Relaxed surfaces of Ga5As3Te3 (Cm)

Miller indices refer to the conventional cell with roughly a = 7.1 Å, b = 12.2 Å, c = 7.1 Å, beta = 109.5°. A slab's termination, or an adsorbate's site, needn't be the most stable one. Unless it was free, the lattice is the bulk crystal's, which may come from another functional.

A (010) slab (6 As, 10 Ga and 6 Te atoms), relaxed in r2SCAN+rVV10:
22
Lattice="7.0252 0 0 2.3095 6.6587 0 0 0 24.6813" pbc="T T F"
Te 2.452 4.307 6.581
As 4.578 0.664 7.103
Ga 4.353 3.002 7.648
Ga 9.114 6.561 7.799
Ga 3.419 0.078 9.213
As 1.218 1.127 9.271
Te 6.092 4.079 9.27
Ga 0.114 0.116 11.178
As 4.746 0.781 11.246
Te 2.324 4.105 11.157
Ga 4.803 3.235 11.447
Ga 5.958 6.564 13.235
As 5.901 4.11 13.435
Te 1.17 0.776 13.524
Ga 1.269 3.445 13.503
Te 4.937 0.75 15.411
As 2.373 4.456 15.411
Ga 4.573 3.407 15.468
Ga 7.959 3.232 16.882
Ga 5.508 6.331 17.034
As 5.733 3.993 17.578
Te 1.298 0.978 18.101

A (010) slab (12 As, 20 Ga and 12 Te atoms), relaxed in r2SCAN+rVV10:
44
Lattice="8.1594 0 0 -0.039 11.4661 0 0 0 26.5014" pbc="T T F"
Te 2.258 1.505 6.968
As 6.594 0.894 7.446
Ga 4.308 0.295 7.835
Ga 1.954 7.888 8.343
As -0.007 4.376 8.888
Te 7.791 10.505 8.909
Te 4.135 4.423 8.994
Ga 6.323 2.787 9.126
Ga 1.926 2.9 9.182
As 3.674 9.899 9.224
Ga 5.809 8.995 9.76
Ga 8.117 5.606 10.983
Te 1.908 7.335 11.137
As 1.949 1.52 11.25
Ga 3.825 11.452 11.177
Ga 4.025 5.737 11.328
As 6.11 7.134 11.256
Ga 8.073 0.118 11.467
Te 5.925 1.639 11.464
Ga 2.168 3.001 13.251
Te 7.956 4.2 13.251
As 4.235 4.28 13.251
Ga 6.311 8.647 13.251
Te 3.875 9.817 13.251
As 0.21 9.944 13.251
Ga 8.073 0.118 15.034
Te 5.925 1.639 15.038
Ga 4.025 5.737 15.174
As 6.11 7.134 15.245
As 1.949 1.52 15.252
Ga 3.825 11.452 15.324
Te 1.908 7.335 15.365
Ga 8.117 5.606 15.518
Ga 5.809 8.995 16.741
Ga 1.926 2.9 17.32
As 3.674 9.899 17.278
Ga 6.323 2.787 17.376
Te 4.135 4.423 17.507
As -0.007 4.376 17.613
Te 7.791 10.505 17.593
Ga 1.954 7.888 18.159
Ga 4.308 0.295 18.666
As 6.594 0.894 19.055
Te 2.258 1.505 19.534

A (110) slab (6 As, 10 Ga and 6 Te atoms), relaxed in r2SCAN+rVV10 with the first 9 atoms held:
22
Lattice="7.0252 0 0 1.1548 6.9676 0 0 0 24.9822" pbc="T T F"
Ga 1.199 3.23 10.617
Te 2.22 5.618 11.149
Ga 4.712 5.03 11.739
Te 4.856 0.367 12.003
Te 1.066 2.016 12.979
Ga 3.557 1.84 13.794
As 4.7 4 13.977
As 1.144 5.901 14.637
Ga 7.069 3.76 14.695
Te 3.407 5.287 7.067
As 5.847 0.332 7.913
Ga 5.608 5.421 8.313
As 2.262 2.097 8.793
Ga 2.259 6.922 8.753
Ga 4.517 1.61 9.541
As 5.854 3.681 10.048
Ga 3.358 5.355 15.553
As 3.525 0.492 15.901
Ga 5.922 0.214 16.285
Ga 2.459 2.236 17.122
Te 6.906 2.488 17.168
Te 3.511 4.342 17.994

A (101) slab (18 As, 30 Ga and 18 Te atoms), relaxed in r2SCAN+rVV10 with the first 22 atoms held:
66
Lattice="11.4662 0 0 0 12.2414 0 0 0 24.8439" pbc="T T F"
As 4.442 0 11.21
Ga 8.522 6.121 11.269
Ga 2.923 1.853 11.446
Ga 2.923 10.388 11.446
Ga 8.584 2.15 11.548
As 10.02 4.135 11.502
Te 4.146 4.205 11.49
Te 4.146 8.036 11.49
As 10.02 8.106 11.502
Ga 8.584 10.091 11.548
Te 10.146 0 11.594
As 1.568 6.121 13.249
Ga 5.649 0 13.309
Te 1.273 1.916 13.53
As 7.146 1.985 13.542
Ga 0.05 4.268 13.485
Ga 0.05 7.974 13.485
Te 1.273 10.326 13.53
As 7.146 10.256 13.542
Ga 5.71 3.97 13.587
Te 7.272 6.121 13.634
Ga 5.71 8.271 13.587
Te 4.045 0 6.776
As 10.269 0 7.107
As 4.461 4.078 7.227
Te 10.16 4.126 7.162
Te 10.16 8.115 7.162
As 4.461 8.164 7.227
Ga 9.086 1.943 7.829
Ga 3.315 6.121 7.812
Ga 9.086 10.299 7.829
Ga 3.139 2.152 7.856
Ga 3.139 10.09 7.856
As 7.362 6.121 9.127
Ga 0.014 0 9.259
Ga 5.787 4.292 9.345
Ga 5.787 7.949 9.345
Te 7.015 1.895 9.406
Ga 11.367 4 9.443
Ga 11.367 8.241 9.443
Te 7.015 10.346 9.406
As 1.39 2.027 9.514
As 1.39 10.214 9.514
Te 1.472 6.121 9.645
As 10.012 0 15.275
Ga 2.88 6.121 15.297
Ga 2.879 2.097 15.647
As 4.297 4.12 15.572
Te 9.808 4.232 15.58
Te 9.808 8.01 15.58
As 4.297 8.121 15.572
Ga 2.879 10.144 15.647
Te 4.495 0 15.734
Ga 8.503 1.849 15.655
Ga 8.503 10.393 15.655
Ga 0.235 0 16.949
Ga 0.381 3.839 17.07
Ga 0.381 8.403 17.07
Ga 6.013 4.33 17.341
Ga 6.013 7.911 17.341
Te 1.592 6.121 17.73
As 1.58 1.912 17.758
Te 7.108 2.043 17.799
Te 7.108 10.198 17.799
As 1.58 10.329 17.758
As 6.877 6.121 18.493

A (001) slab (12 As, 20 Ga and 12 Te atoms), relaxed in r2SCAN+rVV10 with the first 12 atoms held:
44
Lattice="7.0478 0 0 0 12.2414 0 0 0 27.5345" pbc="T T F"
Te 4.732 0 11.432
Te 1.208 6.121 11.432
Ga 1.185 1.853 13.767
Ga 4.709 4.268 13.767
Ga 4.709 7.974 13.767
Ga 1.185 10.388 13.767
As 6.858 0 14.454
Te 3.737 1.916 14.511
Te 0.213 4.205 14.511
As 3.334 6.121 14.454
Te 0.213 8.036 14.511
Te 3.737 10.326 14.511
As 5.933 6.121 7.744
As 1.229 0 7.834
Te 2.912 3.829 7.812
Ga 0.434 4.248 7.762
Ga 0.434 7.994 7.762
Te 2.912 8.412 7.812
Te 6.283 1.838 7.879
Te 6.283 10.403 7.879
Ga 2.156 0 10.249
Ga 5.866 6.121 10.249
Ga 2.512 4.001 10.419
Ga 2.512 8.24 10.419
Ga 6.04 2.13 10.552
Ga 6.04 10.112 10.552
As 1.301 2.044 11.313
As 4.808 4.127 11.258
As 4.808 8.114 11.258
As 1.301 10.197 11.313
Ga 6.974 0 16.897
Ga 3.508 6.121 16.946
Ga 0.163 3.934 17.123
Ga 0.163 8.308 17.123
Ga 3.719 2.284 17.177
Ga 3.719 9.958 17.177
Te 2.43 0 18.034
As 6.022 1.994 18.029
As 6.022 10.248 18.029
As 2.427 4.138 18.075
Te 5.957 6.121 18.096
As 2.427 8.104 18.075
Ga 1.113 2.325 19.835
Ga 1.113 9.917 19.835

A (13-3) slab (18 As, 30 Ga and 18 Te atoms), relaxed in r2SCAN+rVV10 with the first 22 atoms held:
66
Lattice="12.2157 0 0 4.0898 11.5402 0 0 0 24.7179" pbc="T T F"
Te 12.186 4.448 11.192
Ga 14.288 8.538 11.213
Ga 2.127 2.895 11.252
As 8.185 4.344 11.3
Ga 6.088 3.051 11.361
As 4.058 4.422 11.355
Ga 10.028 8.803 11.399
As 7.91 9.947 11.364
Te 4.249 10.057 11.371
Ga 10.119 2.776 11.49
Te 12.268 10.233 11.495
Te 6.07 7.337 13.223
Ga 8.171 11.427 13.244
Ga 8.226 5.784 13.283
As 14.284 7.233 13.331
Ga 12.038 0.152 13.43
As 9.919 1.295 13.395
Te 6.259 1.405 13.402
Ga 12.188 5.94 13.392
As 10.157 7.311 13.386
Te 2.062 1.582 13.526
Ga 4.003 5.665 13.521
Te 12.174 3.618 6.168
As 8.106 4.353 7.007
Te 4.09 4.399 7.088
Te 4.087 10.225 7.113
As 12.28 10.305 7.099
As 8.204 10.419 7.148
Ga 1.976 3.082 7.551
Ga 10.048 3.208 7.551
Ga 6.367 9.052 7.803
Ga 10.205 9.217 7.777
Ga 14.082 8.919 7.927
Te 6.1 1.685 9.054
Ga 8.197 5.457 9.066
Ga 8.192 0.048 9.209
As 2.086 1.42 9.321
As 10.163 1.541 9.349
Ga 3.905 5.803 9.258
As 14.011 7.014 9.334
Te 10.34 7.137 9.305
Ga 12.178 0.205 9.36
Te 6.169 7.175 9.508
Ga 8.222 11.457 9.459
Te 12.144 10.178 15.171
Ga 10.14 2.771 15.313
Ga 14.303 8.712 15.307
As 4.095 10.12 15.328
As 8.171 10.081 15.332
Ga 5.992 3.041 15.517
As 3.827 4.179 15.463
Te 12.363 4.305 15.476
Ga 6.135 8.724 15.51
Te 8.177 4.545 15.631
Ga 10.055 8.469 15.619
Ga 4.19 6.073 16.841
Ga 8.117 0.533 16.943
Ga 4.152 0.32 16.959
Ga 12.072 0.302 17.011
Ga 11.817 6.357 17.028
As 6.067 1.654 17.591
As 10.162 1.667 17.57
Te 14.236 7.384 17.619
Te 6.15 7.4 17.732
As 9.947 7.451 17.75
Te 2.008 1.242 18.037

A (111) slab (9 As, 15 Ga and 9 Te atoms), relaxed in r2SCAN+rVV10 with the first 14 atoms held:
33
Lattice="7.0627 0 0 2.3975 10.4743 0 0 0 27.2997" pbc="T T F"
Ga 6.892 3.124 11.702
Ga 4.876 8.423 11.705
As 4.6 3.766 12.064
Te 2.391 9.026 12.429
Ga 3.68 1.694 12.874
Ga 8.212 6.763 13.064
As 5.894 7.303 13.649
Te 1.157 1.909 13.659
Ga 4.715 5.138 14.055
Te 4.899 0.43 14.871
As 2.453 5.77 14.904
Ga 1.33 3.698 15.575
Ga 5.743 8.873 15.572
As 3.451 9.515 15.934
Te 4.85 10.144 7.092
As 8.186 8.671 8.11
Ga 3.488 8.353 8.257
Ga 1.963 0.784 9.387
Ga 7.302 6.921 9.436
As 6.902 1.821 9.593
Te 4.732 6.554 9.706
Ga 8.331 10.1 10.19
Te 1.434 5.176 10.924
As 3.607 0.05 11.014
Te 5.876 4.327 16.256
Ga 2.275 7.603 16.491
Ga 4.517 2.103 16.99
As 2.278 2.79 17.604
Te 7.03 7.704 17.67
Ga 1.085 0.635 17.877
As 5.98 1.378 18.838
Ga 6.861 10.063 18.957
Te 4.572 9.902 19.973

A (13-1) slab (24 As, 40 Ga and 24 Te atoms), relaxed in r2SCAN+rVV10 with the first 28 atoms held:
88
Lattice="10.7452 0 0 -3.0534 16.0305 0 0 0 27.5577" pbc="T T F"
As -0.752 3.951 11.418
Te 5.94 5.257 11.354
As -2.279 11.966 11.418
Te 4.413 13.272 11.354
Te 9.155 7.956 11.557
Te 7.628 15.971 11.557
Ga 3.007 2.653 13.674
Ga 1.481 10.668 13.674
Ga 6.849 1.214 13.779
Ga 5.322 9.229 13.779
Ga 9.882 4.162 13.905
Ga 8.355 12.177 13.905
Ga 6.293 5.365 13.979
Ga 2.375 6.581 13.958
Ga 4.767 13.381 13.979
Ga 0.848 14.597 13.958
Te 9.331 1.645 14.625
As 8.519 6.035 14.609
Te 7.805 9.66 14.625
As 6.992 14.05 14.609
Te 2.119 0.356 14.678
As 1.51 4.381 14.653
As 4.645 7.065 14.743
Te 0.592 8.372 14.678
As -0.017 12.397 14.653
As 3.118 15.08 14.743
Te 5.334 3.055 14.881
Te 3.807 11.07 14.881
Te 3.375 4.746 7.332
Ga 5.12 3.022 7.818
Te 3.007 12.465 7.753
Ga 2.133 0.177 7.917
Te 0.672 2.216 7.908
As -0.082 5.921 7.94
Ga 8.269 6.12 7.927
Ga 4.471 6.987 7.912
Ga 0.662 8.216 7.937
Te -0.864 10.273 7.925
Te 5.724 11.757 7.886
Ga 6.883 14.155 7.917
Ga 3.325 15.003 7.925
As 8.518 0.04 8.015
Te 7.67 3.497 7.965
As 6.711 7.897 7.993
As 2.976 8.876 8.025
As -1.47 13.878 7.96
As 4.547 0.659 8.124
Ga -0.107 6.096 10.408
Ga 6.806 7.638 10.44
Ga -1.62 14.103 10.436
Ga 2.882 9.034 10.499
Ga -0.66 10.27 10.54
Ga 5.297 15.63 10.451
Ga 0.858 2.245 10.558
Ga 6.195 11.486 10.639
Ga 4.42 0.969 10.662
Ga 7.738 3.458 10.691
As 3.097 2.896 11.246
As 6.799 1.285 11.342
Te 2.389 6.507 11.287
As 5.247 9.316 11.325
As 1.56 10.908 11.268
Te 0.887 14.469 11.276
Ga 7.976 5.666 16.898
Ga 6.486 13.682 16.974
Ga 1.47 4.126 17.094
Ga -0.044 12.214 17.111
Ga 4.739 7.288 17.2
Ga 3.255 15.371 17.186
Ga 2.436 0.667 17.29
Ga 9.355 1.586 17.334
Ga 0.934 8.772 17.261
Ga 7.822 9.714 17.324
Te -0.015 6.208 18.127
Te 2.409 12.823 18.145
Te 7.645 3.497 18.25
Te 3.889 4.8 18.188
As 6.977 7.496 18.159
Te -1.531 14.222 18.216
As 5.428 15.5 18.24
As 4.706 0.938 18.28
As 0.799 2.156 18.307
As 3.2 8.942 18.298
As -0.715 10.207 18.301
Te 6.156 11.487 18.275
Ga 2.436 6.794 18.921
Ga 0.951 14.797 18.89
Ga 8.303 5.8 20.059

A (130) slab (9 As, 15 Ga and 9 Te atoms), relaxed in r2SCAN+rVV10 with the first 16 atoms held:
33
Lattice="7.0252 0 0 3.4643 11.7142 0 0 0 25.2302" pbc="T T F"
As 3.453 9.811 10.609
Te 1.066 1.596 10.712
Te 2.22 5.631 10.924
Ga 4.712 4.827 11.142
Ga 5.655 8.952 11.136
Ga 3.557 1.037 11.33
Te 6.01 6.691 12.521
As 7.009 10.569 12.473
As 4.7 2.817 12.567
Ga 9.379 9.864 12.75
Ga 7.069 2.25 13.07
As 8.169 4.134 14.088
Te 9.246 7.633 14.191
Te 10.4 11.668 14.404
Ga 3.345 3.275 14.615
Ga 5.867 10.864 14.621
As 2.487 4.253 7.127
Te 3.266 6.801 7.299
Ga 4.286 3.074 8.196
Ga 5.662 6.799 8.42
Te 4.451 0.657 8.834
As 6.894 8.741 8.939
As 6.003 4.524 9.032
Ga 1.327 3.84 9.318
Ga 9.146 7.96 9.645
Ga 4.749 7.059 14.844
Te 3.464 1.079 16.048
Ga 6.92 4.522 16.027
As 4.548 4.916 16.056
Ga 7.665 7.907 16.219
As 5.558 8.96 16.182
Te 8.064 6.002 17.919
Ga 4.054 6.336 18.245

A (22-1) slab (24 As, 40 Ga and 24 Te atoms), relaxed in r2SCAN+rVV10 with the first 32 atoms held:
88
Lattice="13.4976 0 0 -1.2759 14.0676 0 0 0 26.3232" pbc="T T F"
As 11.095 3.363 11.087
As 10.457 10.397 11.087
Ga 10.531 0.985 11.259
Ga 9.893 8.018 11.259
Te 7.97 0.518 11.608
Te 7.332 7.551 11.608
Te 4.483 5.128 12
Te 3.845 12.162 12
Ga 3.782 2.569 12.156
Ga 3.144 9.602 12.156
Ga 0.027 6.96 12.526
Ga -0.611 13.993 12.526
Te 1.221 2.51 12.736
Te 0.583 9.544 12.736
As 11.095 6.818 13.044
As 10.457 13.852 13.044
Ga 10.252 4.47 13.162
Ga 9.614 11.504 13.162
As 7.84 4.367 13.344
As 7.202 11.401 13.344
Ga 7.414 2.027 13.716
Ga 6.776 9.061 13.716
As 4.984 1.656 14.103
As 4.346 8.689 14.103
Ga 3.782 6.311 14.275
Ga 3.144 13.345 14.275
Te 1.221 5.844 14.624
Te 0.583 12.877 14.624
Te 11.87 3.42 15.016
Te 11.232 10.454 15.016
Ga 11.169 0.861 15.172
Ga 10.531 7.895 15.172
As 7.191 0.83 7.364
As 7.451 7.405 7.721
As 3.671 5.275 7.885
As 2.979 12.264 7.9
Ga 9.405 1.577 8.088
Ga 5.345 12.677 8.216
Te 0.598 2.46 8.366
Ga 6.008 5.571 8.359
Te -0.05 9.453 8.41
Ga 9.737 11.012 8.498
Ga 3.024 3.106 8.677
Te 9.86 6.727 8.717
Ga 2.393 10.086 8.697
Te 9.949 13.995 8.943
Ga 9.729 3.927 9.086
Ga 6.242 8.732 9.527
Te 6.996 11.229 9.535
Ga 6.585 1.622 9.571
As 4.22 1.454 10.045
Te 7.26 4.085 10.04
As 3.775 8.529 9.998
Ga 2.841 6.196 10.068
Ga 2.149 13.143 10.082
As 0.415 6.071 10.318
As -0.249 13.06 10.335
Ga 0.036 3.685 10.605
Ga -0.637 10.684 10.649
Ga 7.562 5.192 15.624
Ga 6.921 12.28 15.605
Te 8.6 0.844 15.815
Te 7.986 7.855 15.819
As 5.046 5.045 16.027
As 4.395 12.123 16.046
Ga 4.225 2.693 16.228
As 1.264 9.599 16.191
Ga 3.676 9.771 16.23
As 1.788 2.555 16.295
Ga 1.151 0.266 16.705
Ga 0.692 7.355 16.655
As 11.804 7.162 17.143
As 10.998 13.702 17.064
Ga 11.035 4.668 17.333
Ga 10.043 10.42 17.333
Ga 4.203 6.498 17.712
Ga 3.291 13.387 17.753
Te 8.562 4.386 17.899
Ga 0.056 10.357 18.042
Te 7.869 11.506 17.958
Ga 12.102 1.622 18.219
Ga 0.998 3.738 18.158
Te 5.03 8.8 18.262
Te 5.365 1.635 18.359
Te 1.874 6.112 18.836
As 11.529 9.056 18.796
Te 0.914 12.822 18.805
As 12.324 3.668 19.277
